Relaxed structures from a DFT study of interstitial Nb in Si (Fd-3m)

They can include metastable forms and reference structures, such as a clean host or a free molecule. Learned potentials proposed many of the starting structures, and made any amorphous part.

A periodic cell (NbSi256, charge -1), relaxed in DD-r2SCAN (8.5% exact exchange):
257
Lattice="-10.8755 10.8755 10.8755 10.8755 -10.8755 10.8755 10.8755 10.8755 -10.8755" pbc="T T T"
Si 9.509 6.799 -6.79
Si 6.798 9.509 -6.79
Si 5.435 5.436 -5.435
Si 10.865 5.436 -5.437
Si 8.152 8.153 -5.434
Si 5.435 10.866 -5.437
Si 4.076 4.076 -4.077
Si 9.514 4.074 -4.075
Si 14.951 4.079 -4.08
Si 6.795 6.796 -4.077
Si 12.221 6.788 -4.069
Si 4.074 9.515 -4.075
Si 9.509 9.509 -4.08
Si 6.788 12.222 -4.069
Si 4.079 14.952 -4.08
Si 10.872 2.716 -2.716
Si 16.311 2.721 -2.721
Si 8.154 5.436 -2.717
Si 13.591 5.435 -2.716
Si 5.435 8.154 -2.717
Si 10.865 8.156 -2.716
Si 2.716 10.873 -2.716
Si 8.156 10.866 -2.716
Si 5.434 13.592 -2.716
Si 2.72 16.311 -2.721
Si 9.514 1.357 -1.357
Si 14.949 1.361 -1.363
Si 6.796 4.076 -1.357
Si 12.232 4.076 -1.357
Si 4.076 6.796 -1.357
Si 9.514 6.794 -1.355
Si 1.356 9.515 -1.357
Si 6.793 9.515 -1.355
Si 4.075 12.232 -1.357
Si 10.875 0 0.002
Si 16.311 0.01 0
Si 2.749 2.749 -0.03
Si 8.152 2.716 0.003
Si 13.592 2.719 0
Si 5.44 5.44 0.003
Si 10.872 5.435 0.003
Si 2.715 8.153 0.003
Si 8.156 8.156 0.002
Si -0.001 10.876 0.002
Si 5.435 10.873 0.003
Si 2.719 13.593 0
Si 0.009 16.311 0
Si 1.416 1.416 1.303
Si 9.515 -1.359 1.36
Si 14.959 -1.357 1.362
Si 6.791 1.357 1.362
Si 12.235 1.359 1.36
Si 17.674 1.366 1.353
Si 4.087 4.087 1.373
Si 9.514 4.076 1.362
Si 14.949 4.082 1.358
Si 1.357 6.792 1.362
Si 6.799 6.8 1.362
Si 12.232 6.799 1.358
Si -1.359 9.515 1.36
Si 4.076 9.515 1.362
Si 9.516 9.517 1.359
Si 1.358 12.236 1.36
Si 6.799 12.233 1.358
Si -1.358 14.959 1.362
Si 4.081 14.95 1.358
Si 1.366 17.674 1.353
Si 10.875 -2.717 2.719
Si 16.31 -2.719 2.729
Nb -0.001 0 2.719
Si 2.767 0 2.719
Si 8.154 0 2.719
Si 13.595 0 2.719
Si 18.983 0 2.719
Si 5.439 2.719 2.729
Si 10.875 2.717 2.719
Si 16.31 2.719 2.709
Si -0.001 2.768 2.719
Si 2.719 5.44 2.729
Si 8.158 5.44 2.722
Si 13.591 5.44 2.716
Si -0.001 8.155 2.719
Si 5.44 8.159 2.722
Si 10.875 8.159 2.719
Si -2.718 10.876 2.719
Si 2.716 10.876 2.719
Si 8.158 10.876 2.719
Si -0.001 13.596 2.719
Si 5.44 13.592 2.716
Si -2.72 16.311 2.729
Si 2.719 16.311 2.709
Si -0.001 18.984 2.719
Si 9.514 -4.076 4.076
Si 14.949 -4.082 4.08
Si 1.416 -1.416 4.135
Si 6.791 -1.357 4.076
Si 12.235 -1.359 4.078
Si -1.417 1.416 4.135
Si 4.076 1.366 4.085
Si 9.515 1.359 4.078
Si 14.959 1.357 4.076
Si 1.366 4.077 4.085
Si 6.801 4.082 4.08
Si 12.236 4.076 4.076
Si -1.358 6.792 4.076
Si 4.081 6.801 4.08
Si 9.518 6.799 4.08
Si -4.077 9.515 4.076
Si 1.358 9.515 4.078
Si 6.799 9.518 4.08
Si -1.359 12.236 4.078
Si 4.076 12.236 4.076
Si 1.357 14.959 4.076
Si 10.872 -5.435 5.436
Si 8.152 -2.716 5.435
Si 13.592 -2.719 5.438
Si 5.439 0.01 5.438
Si 10.875 0 5.436
Si 2.722 2.723 5.442
Si 8.158 2.719 5.438
Si 13.597 2.716 5.435
Si 0.009 5.44 5.438
Si 5.439 5.44 5.44
Si 10.878 5.435 5.436
Si -2.716 8.153 5.435
Si 2.719 8.158 5.438
Si 8.159 8.16 5.442
Si -5.436 10.873 5.436
Si -0.001 10.876 5.436
Si 5.435 10.879 5.436
Si -2.72 13.593 5.438
Si 2.715 13.598 5.435
Si 2.749 -2.749 5.468
Si -0.001 0 5.487
Si -2.75 2.749 5.468
Si 9.514 -6.794 6.794
Si 6.796 -4.076 6.795
Si 12.232 -4.076 6.795
Si 9.514 -1.357 6.795
Si 4.087 -1.346 6.806
Si 1.366 1.366 6.796
Si 6.8 1.361 6.801
Si 12.236 1.357 6.795
Si -1.347 4.087 6.806
Si 4.079 4.08 6.799
Si 9.518 4.076 6.795
Si -4.077 6.796 6.795
Si 1.36 6.801 6.801
Si 6.799 6.799 6.798
Si 12.236 6.794 6.794
Si -6.795 9.515 6.794
Si -1.358 9.515 6.795
Si 4.075 9.519 6.795
Si 9.518 9.518 6.803
Si -4.076 12.232 6.795
Si 1.356 12.236 6.795
Si 6.793 12.236 6.794
Si 10.865 -8.156 8.155
Si 8.154 -5.436 8.155
Si 13.591 -5.435 8.154
Si 5.44 -2.716 8.16
Si 10.872 -2.717 8.154
Si 2.719 0.01 8.159
Si 8.158 0.003 8.159
Si 0.009 2.719 8.159
Si 5.439 2.721 8.159
Si 10.878 2.716 8.154
Si -2.717 5.44 8.16
Si 2.721 5.44 8.159
Si 8.159 5.435 8.154
Si -5.436 8.154 8.155
Si 0.002 8.159 8.159
Si 5.435 8.16 8.154
Si 10.885 8.156 8.155
Si -8.157 10.866 8.155
Si -2.717 10.873 8.154
Si 2.716 10.879 8.154
Si 8.156 10.885 8.155
Si -5.436 13.592 8.154
Si 9.509 -9.509 9.518
Si 6.795 -6.796 9.515
Si 12.221 -6.788 9.507
Si 4.076 -4.076 9.516
Si 9.514 -4.074 9.513
Si 1.357 -1.357 9.511
Si 6.799 -1.357 9.519
Si -1.358 1.357 9.511
Si 4.081 1.361 9.52
Si 9.518 1.361 9.519
Si -4.077 4.076 9.516
Si 1.36 4.082 9.52
Si 6.799 4.079 9.518
Si 12.236 4.074 9.513
Si -6.797 6.796 9.515
Si -1.357 6.8 9.519
Si 4.079 6.799 9.518
Si 9.529 6.788 9.507
Si -9.51 9.509 9.518
Si -4.075 9.515 9.513
Si 1.36 9.518 9.519
Si 6.788 9.529 9.508
Si -6.789 12.222 9.507
Si 8.126 8.126 10.845
Si 8.152 -8.153 10.872
Si 5.435 -5.436 10.874
Si 10.865 -5.436 10.875
Si 2.715 -2.716 10.872
Si 8.156 -2.717 10.875
Si -0.001 0 10.874
Si 5.44 0.003 10.878
Si -2.716 2.716 10.872
Si 2.719 2.719 10.877
Si 8.159 2.722 10.879
Si -5.436 5.436 10.874
Si 0.002 5.44 10.878
Si 5.434 5.435 10.879
Si -8.153 8.153 10.872
Si -2.718 8.156 10.875
Si 2.722 8.16 10.879
Si -5.436 10.866 10.875
Si 9.509 -6.799 12.228
Si 6.793 -4.074 12.234
Si 4.076 -1.357 12.234
Si 1.358 1.359 12.234
Si 6.799 1.361 12.238
Si -1.358 4.076 12.234
Si 4.075 4.076 12.238
Si -4.075 6.794 12.234
Si 1.36 6.799 12.238
Si 6.788 6.788 12.249
Si -6.799 9.509 12.228
Si 9.459 9.459 12.178
Si 8.156 -5.436 13.585
Si 5.435 -2.716 13.592
Si 2.716 0 13.595
Si -0.001 2.717 13.595
Si 5.435 2.716 13.598
Si -2.717 5.435 13.592
Si 2.716 5.435 13.598
Si -5.436 8.156 13.585
Si 6.788 -6.788 14.941
Si -6.789 6.788 14.941
Si 4.075 -4.076 14.951
Si 1.358 -1.359 14.955
Si -1.359 1.359 14.955
Si 4.075 1.357 14.955
Si -4.076 4.076 14.951
Si 1.356 4.076 14.955
Si 6.793 4.074 14.955
Si 5.434 -5.435 16.311
Si 2.719 -2.719 16.312
Si -0.001 0 16.315
Si -2.72 2.719 16.312
Si 2.715 2.716 16.317
Si -5.436 5.435 16.311
Si 1.357 1.357 17.678
Si -0.001 0 21.703

A periodic cell (NbSi256, charge +2, net moment 3 μB), relaxed in r2SCAN:
257
Lattice="-10.8885 10.8885 10.8885 10.8885 -10.8885 10.8885 10.8885 10.8885 -10.8885" pbc="T T T"
Si 9.527 9.53 -9.526
Si 10.883 8.17 -8.162
Si 8.166 10.89 -8.166
Si 9.527 6.807 -6.802
Si 14.968 6.803 -6.804
Si 6.808 9.527 -6.805
Si 12.245 9.529 -6.804
Si 5.447 5.441 -5.439
Si 10.886 5.444 -5.443
Si 8.166 8.167 -5.442
Si 13.603 8.162 -5.448
Si 5.451 10.889 -5.443
Si 10.885 10.889 -5.444
Si 9.526 4.083 -4.083
Si 14.97 4.08 -4.082
Si 6.807 6.804 -4.083
Si 12.246 6.804 -4.082
Si 4.096 9.525 -4.083
Si 9.526 9.528 -4.083
Si 6.81 12.25 -4.083
Si 4.096 14.974 -4.083
Si 5.444 2.721 -2.723
Si 16.332 2.722 -2.724
Si 2.726 5.438 -2.718
Si 8.167 5.444 -2.723
Si 13.606 5.441 -2.726
Si 5.45 8.162 -2.718
Si 10.887 8.167 -2.724
Si 2.737 10.87 -2.703
Si 8.168 10.889 -2.722
Si 5.451 13.61 -2.723
Si 2.742 16.353 -2.739
Si 4.081 1.362 -1.364
Si 6.804 4.084 -1.365
Si 12.247 4.082 -1.364
Si 17.693 4.079 -1.361
Si 4.085 6.803 -1.362
Si 9.526 6.807 -1.364
Si 14.961 6.795 -1.356
Si 1.37 9.518 -1.351
Si 6.808 9.529 -1.362
Si 12.245 9.527 -1.361
Si 4.096 12.25 -1.358
Si 1.425 15.036 -1.296
Si 16.336 0.005 -0.004
Si 2.717 2.718 -0.004
Si 8.166 2.721 -0.007
Si 13.614 2.726 -0.006
Si 0.003 5.438 0.005
Si 5.446 5.442 -0.002
Si 10.892 5.449 -0.006
Si 2.73 8.158 0.009
Si 8.17 8.17 -0.004
Si 0.018 10.87 0.016
Si 5.45 10.885 0.005
Si 2.742 13.594 0.021
Si -0.018 16.353 0.021
Si 6.802 1.361 1.347
Si 12.251 1.361 1.347
Si 9.526 4.086 1.347
Si 4.08 -1.36 1.359
Si 1.357 1.362 1.36
Si 17.696 1.361 1.36
Si -1.362 4.08 1.362
Si 4.072 4.088 1.351
Si 14.973 4.082 1.359
Si 1.359 6.803 1.364
Si 6.8 6.815 1.351
Si 12.248 6.808 1.359
Si -1.362 9.525 1.375
Si 4.085 9.529 1.364
Si 9.526 9.53 1.36
Si 1.363 12.25 1.375
Si 6.807 12.25 1.362
Si -1.362 14.974 1.375
Si 4.092 14.977 1.371
Si 1.365 17.704 1.371
Si 16.334 -2.72 2.725
Si 2.715 -0.004 2.718
Si 8.147 -0.018 2.706
Si 13.63 0.017 2.702
Si -0.002 2.721 2.723
Si 5.423 2.705 2.702
Si 10.906 2.741 2.706
Si 16.338 2.726 2.718
Si -2.718 5.441 2.726
Si 2.719 5.442 2.725
Si 8.183 5.465 2.702
Si 13.619 5.453 2.713
Si 0.003 8.162 2.729
Si 5.446 8.169 2.725
Si 10.892 8.173 2.718
Si -2.722 10.889 2.73
Si 2.726 10.885 2.729
Si 8.167 10.889 2.723
Si -0.002 13.61 2.73
Si 5.447 13.606 2.726
Si -2.727 16.337 2.729
Si 2.719 16.33 2.725
Si 12.313 -1.425 4.019
Si 9.527 1.361 4.015
Si 6.74 4.148 4.019
Si 6.794 -1.371 4.073
Si -1.362 1.361 4.083
Si 4.068 1.361 4.081
Si 14.985 1.361 4.081
Si -4.081 4.082 4.085
Si 1.356 4.084 4.083
Si 12.259 4.093 4.073
Si -1.362 6.804 4.086
Si 4.072 6.815 4.079
Si 9.526 6.819 4.081
Si -4.084 9.527 4.087
Si 1.359 9.529 4.087
Si 6.804 9.532 4.083
Si -1.362 12.25 4.089
Si 4.083 12.25 4.086
Si -4.083 14.97 4.087
Si 1.36 14.972 4.087
Si 6.806 14.969 4.085
Si 8.147 -2.738 5.426
Si 10.966 -0.078 5.367
Si 5.427 -0.018 5.426
Si -2.72 2.722 5.444
Si 2.714 2.721 5.445
Si 13.626 2.741 5.426
Si 8.088 2.8 5.367
Si -5.438 5.449 5.44
Si -0.002 5.444 5.446
Si 10.906 5.46 5.426
Si -2.721 8.167 5.445
Si 2.717 8.17 5.449
Si 8.166 8.174 5.445
Si -5.445 10.89 5.445
Si -0.001 10.889 5.447
Si 5.444 10.889 5.446
Si -2.723 13.611 5.447
Si 2.721 13.609 5.445
Si 8.165 13.608 5.444
Si 5.439 16.326 5.44
Si 13.63 -2.743 5.462
Si 5.423 5.465 5.462
Si 6.802 -4.097 6.806
Si 12.251 -4.097 6.805
Si 4.068 -1.363 6.806
Si 9.527 -1.429 6.806
Si 1.354 1.361 6.806
Si 6.736 1.361 6.806
Nb 9.527 1.361 6.805
Si 12.317 1.361 6.805
Si -1.362 4.083 6.806
Si 4.068 4.086 6.805
Si 9.526 4.151 6.806
Si -4.081 6.807 6.806
Si 1.357 6.807 6.805
Si 6.802 6.819 6.805
Si 12.251 6.819 6.806
Si -6.805 9.53 6.806
Si -1.362 9.528 6.806
Si 4.081 9.53 6.805
Si 9.526 9.533 6.806
Si -4.084 12.25 6.806
Si 1.36 12.25 6.806
Si 6.804 12.25 6.806
Si -6.805 14.969 6.805
Si 5.423 -2.743 8.149
Si 8.166 -5.452 8.166
Si 10.906 -2.738 8.185
Si 8.088 -0.078 8.245
Si 2.714 0.001 8.166
Si -0.004 2.722 8.167
Si 5.427 2.741 8.185
Si 10.965 2.8 8.244
Si -2.722 5.444 8.165
Si 2.714 5.449 8.171
Si 8.147 5.46 8.185
Si -5.441 8.17 8.162
Si -0.003 8.167 8.166
Si 5.439 8.173 8.171
Si 10.887 8.174 8.166
Si -2.723 10.889 8.164
Si 2.721 10.89 8.166
Si 8.165 10.891 8.167
Si -0.001 13.611 8.164
Si 9.526 -9.527 9.528
Si 12.247 -6.808 9.526
Si 9.526 -4.097 9.53
Si -1.362 1.361 9.528
Si 4.068 1.361 9.53
Si -4.08 4.084 9.528
Si 1.357 4.082 9.526
Si 6.794 4.093 9.538
Si -6.796 6.815 9.532
Si -1.362 6.804 9.525
Si 4.08 6.808 9.527
Si 9.527 6.819 9.53
Si -9.528 9.532 9.528
Si -4.083 9.529 9.525
Si 1.36 9.527 9.524
Si 6.806 9.531 9.526
Si -1.362 12.25 9.522
Si 4.083 12.249 9.525
Si 6.74 -1.425 9.592
Si 9.526 1.361 9.596
Si 10.886 -10.888 10.888
Si 8.167 -8.167 10.888
Si 5.446 -5.446 10.886
Si 2.719 -2.72 10.886
Si 8.183 -2.743 10.909
Si -0.002 0.002 10.888
Si 5.423 0.017 10.909
Si -2.722 2.721 10.888
Si 2.714 2.726 10.893
Si 8.147 2.741 10.905
Si -5.443 5.442 10.886
Si -0.006 5.441 10.885
Si 5.434 5.453 10.898
Si -8.17 8.169 10.886
Si -2.727 8.162 10.882
Si 2.719 8.169 10.886
Si 8.161 8.173 10.893
Si -5.45 10.885 10.882
Si -0.002 10.889 10.881
Si -1.362 4.08 12.249
Si -4.083 6.803 12.248
Si 1.365 6.795 12.24
Si -1.362 9.525 12.236
Si 4.092 9.523 12.24
Si 6.8 -4.093 12.26
Si 4.072 -1.366 12.26
Si 1.357 1.361 12.251
Si 6.802 1.361 12.264
Si 4.08 4.082 12.252
Si 6.805 6.808 12.252
Si 5.446 -2.72 13.613
Si 2.717 0.005 13.615
Si -0.003 2.722 13.611
Si 5.439 2.726 13.618
Si -2.727 5.438 13.606
Si 2.719 5.442 13.613
Si -0.018 8.146 13.59
Si -5.454 8.158 13.602
Si 4.085 -4.081 14.973
Si 1.359 -1.358 14.973
Si -1.362 1.361 14.972
Si 4.081 1.361 14.975
Si 1.36 4.079 14.972
Si -1.362 6.792 14.969
Si 4.092 6.795 14.967
Si 2.726 -2.715 16.329
Si -0.001 0.003 16.333
Si 2.721 2.722 16.335
Si -0.002 5.437 16.334
Si 1.36 1.361 17.694
Si -1.362 4.078 17.694
Si 2.721 0.001 19.053
Si -0.001 2.719 19.055

A periodic cell (NbSi256, charge +1, net moment 2 μB), relaxed in r2SCAN:
257
Lattice="-10.8885 10.8885 10.8885 10.8885 -10.8885 10.8885 10.8885 10.8885 -10.8885" pbc="T T T"
Si 9.526 9.528 -9.527
Si 10.884 8.17 -8.163
Si 8.165 10.889 -8.166
Si 9.526 6.808 -6.8
Si 14.968 6.803 -6.804
Si 6.806 9.528 -6.804
Si 5.447 5.441 -5.44
Si 10.885 5.442 -5.443
Si 8.165 8.168 -5.441
Si 13.602 8.161 -5.447
Si 5.446 10.89 -5.442
Si 10.886 10.888 -5.443
Si 9.526 4.082 -4.082
Si 6.806 6.805 -4.082
Si 12.245 6.803 -4.083
Si 4.088 9.529 -4.08
Si 9.527 9.528 -4.082
Si 6.808 12.251 -4.084
Si 4.092 14.971 -4.086
Si 5.445 2.719 -2.721
Si 10.889 2.723 -2.723
Si 16.332 2.722 -2.722
Si 2.728 5.437 -2.72
Si 8.166 5.444 -2.721
Si 13.609 5.443 -2.725
Si 5.446 8.165 -2.719
Si 10.888 8.166 -2.722
Si 2.72 10.88 -2.713
Si 8.167 10.89 -2.724
Si 5.446 13.609 -2.723
Si 2.745 16.356 -2.74
Si 4.083 1.36 -1.361
Si 9.528 1.363 -1.364
Si 14.972 1.361 -1.362
Si 1.36 4.08 -1.362
Si 6.805 4.082 -1.362
Si 12.25 4.084 -1.364
Si 4.084 6.803 -1.361
Si 9.527 6.806 -1.362
Si 14.967 6.801 -1.358
Si 1.367 9.518 -1.352
Si 6.806 9.531 -1.364
Si 4.088 12.247 -1.362
Si 1.423 15.035 -1.311
Si 10.886 0.001 -0.002
Si 21.773 -0.001 -0.001
Si 2.718 2.718 -0.003
Si 8.167 2.721 -0.002
Si 13.613 2.726 -0.004
Si 0.003 5.436 0.006
Si 5.446 5.442 -0.001
Si 10.892 5.447 -0.004
Si 2.728 8.16 0.007
Si 8.169 8.173 -0.006
Si 0.018 10.868 0.02
Si 5.446 10.886 0.002
Si 2.737 13.596 0.016
Si 8.165 13.607 -0.001
Si -0.015 16.349 0.016
Si 6.802 6.817 1.35
Si 4.08 -1.361 1.36
Si 1.356 1.36 1.358
Si 6.806 1.358 1.356
Si 12.249 1.364 1.352
Si 17.695 1.361 1.361
Si -1.361 4.079 1.364
Si 4.075 4.085 1.354
Si 9.53 4.083 1.352
Si 14.973 4.083 1.36
Si 1.36 6.803 1.364
Si 12.249 6.807 1.36
Si -1.359 9.522 1.374
Si 4.084 9.527 1.364
Si 9.527 9.529 1.361
Si 1.364 12.246 1.373
Si 6.806 12.248 1.361
Si -1.365 14.976 1.373
Si 4.09 14.974 1.369
Si 1.363 17.701 1.369
Si 16.334 -2.72 2.725
Si 2.714 -0.002 2.716
Si 8.157 -0.008 2.724
Si 13.634 0.018 2.699
Si -0.001 2.719 2.724
Si 5.428 2.708 2.707
Si 10.899 2.733 2.719
Si 16.336 2.726 2.72
Si -2.719 5.443 2.723
Si 2.72 5.442 2.725
Si 13.616 5.45 2.717
Si 8.184 5.468 2.699
Si 0.003 8.161 2.731
Si 5.446 8.168 2.725
Si 10.892 8.171 2.72
Si -2.722 10.889 2.727
Si 2.728 10.886 2.73
Si 8.167 10.888 2.723
Si -0.002 13.609 2.726
Si 5.447 13.606 2.726
Si -2.725 16.339 2.73
Si 2.719 16.33 2.724
Si 12.312 -1.41 4.021
Si 6.756 4.146 4.021
Si 1.358 -1.36 4.084
Si 6.796 -1.37 4.077
Si -1.362 1.36 4.085
Si 4.071 1.357 4.08
Si 9.532 1.366 4.053
Si 14.98 1.364 4.084
Si -4.081 4.084 4.082
Si 1.359 4.082 4.085
Si 12.256 4.09 4.077
Si -1.361 6.803 4.088
Si 4.075 6.813 4.081
Si 9.53 6.814 4.084
Si -4.084 9.528 4.085
Si 1.36 9.529 4.086
Si 6.805 9.529 4.085
Si -1.362 12.249 4.087
Si 4.086 12.249 4.088
Si -4.083 14.971 4.086
Si 1.359 14.97 4.085
Si 10.886 -5.447 5.446
Si 8.145 -2.742 5.426
Si 10.946 -0.116 5.386
Si 5.424 -0.02 5.426
Si -2.721 2.723 5.443
Si 2.718 2.721 5.446
Si 13.614 2.733 5.433
Si 8.05 2.781 5.386
Si -5.441 5.447 5.441
Si -0.001 5.442 5.447
Si 10.899 5.448 5.433
Si -2.722 8.166 5.445
Si 2.718 8.17 5.449
Si 8.167 8.169 5.446
Si -5.445 10.889 5.445
Si -0.001 10.888 5.446
Si 5.445 10.888 5.448
Si -2.723 13.61 5.446
Si 2.72 13.608 5.445
Si 8.165 13.609 5.445
Si 5.438 16.324 5.441
Si 13.626 -2.738 5.459
Si 5.428 5.46 5.459
Si 6.799 -4.096 6.803
Si 12.253 -4.095 6.809
Si 9.542 -1.452 6.79
Si 4.07 -1.367 6.803
Si 1.357 1.361 6.806
Si 6.714 1.377 6.79
Nb 9.526 1.36 6.807
Si 12.28 1.366 6.8
Si -1.362 4.082 6.807
Si 4.071 4.087 6.809
Si 9.532 4.114 6.8
Si -4.082 6.806 6.806
Si 1.356 6.808 6.806
Si 6.807 6.811 6.809
Si 12.249 6.814 6.802
Si -6.805 9.529 6.806
Si -1.363 9.528 6.806
Si 4.083 9.528 6.807
Si 9.528 9.53 6.804
Si -4.083 12.248 6.806
Si 1.36 12.248 6.806
Si 6.805 12.249 6.807
Si -6.803 14.967 6.806
Si 4.08 14.968 6.805
Si 10.887 -8.168 8.167
Si 8.166 -5.448 8.166
Si 5.431 -2.735 8.153
Si 10.906 -2.742 8.187
Si 8.112 -0.053 8.22
Si 2.718 0.001 8.166
Si -0.002 2.721 8.167
Si 5.424 2.741 8.187
Si -2.723 5.444 8.166
Si 8.157 5.442 8.175
Si 2.714 5.451 8.169
Si -5.438 8.173 8.164
Si -0.004 8.168 8.167
Si 5.442 8.169 8.17
Si 10.886 8.169 8.166
Si -8.167 10.888 8.166
Si -2.721 10.89 8.166
Si 2.721 10.889 8.167
Si 8.168 10.89 8.165
Si 10.946 2.781 8.283
Si 9.526 -9.528 9.527
Si 6.805 -6.807 9.528
Si 9.529 -4.096 9.533
Si 1.359 -1.361 9.528
Si -1.362 1.36 9.527
Si 4.07 1.363 9.533
Si -4.083 4.082 9.527
Si 1.358 4.083 9.527
Si 6.796 4.09 9.537
Si -6.794 6.817 9.53
Si -1.363 6.805 9.527
Si 4.08 6.807 9.528
Si 9.524 6.811 9.526
Si -9.529 9.529 9.527
Si -4.08 9.531 9.527
Si 1.359 9.528 9.527
Si 6.808 9.529 9.524
Si 6.767 -1.399 9.565
Si 9.542 1.377 9.618
Si 8.166 -8.167 10.889
Si 5.445 -5.445 10.887
Si 2.72 -2.72 10.887
Si 8.18 -2.735 10.901
Si -0.001 0.001 10.889
Si 5.431 0.014 10.901
Si 2.713 2.725 10.894
Si 8.145 2.741 10.909
Si -5.443 5.442 10.887
Si -0.005 5.441 10.886
Si 5.437 5.45 10.896
Si -8.169 8.168 10.887
Si -2.726 8.165 10.887
Si 2.72 8.169 10.887
Si 8.163 8.169 10.89
Si -5.446 10.886 10.887
Si 5.45 10.891 10.882
Si -1.362 4.079 12.247
Si -4.084 6.803 12.248
Si 1.363 6.798 12.243
Si -1.365 9.529 12.244
Si 4.094 9.525 12.238
Si 6.802 -4.088 12.254
Si 4.078 -1.363 12.254
Si 1.356 1.361 12.253
Si 6.799 1.363 12.263
Si 4.08 4.083 12.253
Si 6.805 6.807 12.252
Si 5.445 -2.72 13.612
Si 2.721 0.004 13.612
Si -0.003 2.722 13.613
Si 5.438 2.725 13.619
Si -2.725 5.436 13.605
Si 2.719 5.443 13.614
Si -5.452 8.16 13.605
Si -0.015 8.151 13.595
Si 4.084 -4.081 14.972
Si 1.362 -1.358 14.971
Si -1.363 1.361 14.973
Si 4.08 1.361 14.976
Si -4.083 4.08 14.972
Si 1.359 4.081 14.974
Si -1.365 6.794 14.968
Si 4.09 6.798 14.97
Si 2.724 -2.718 16.329
Si 0.001 0.001 16.332
Si 2.72 2.722 16.336
Si 1.36 1.361 17.695
Si -1.362 4.08 17.694
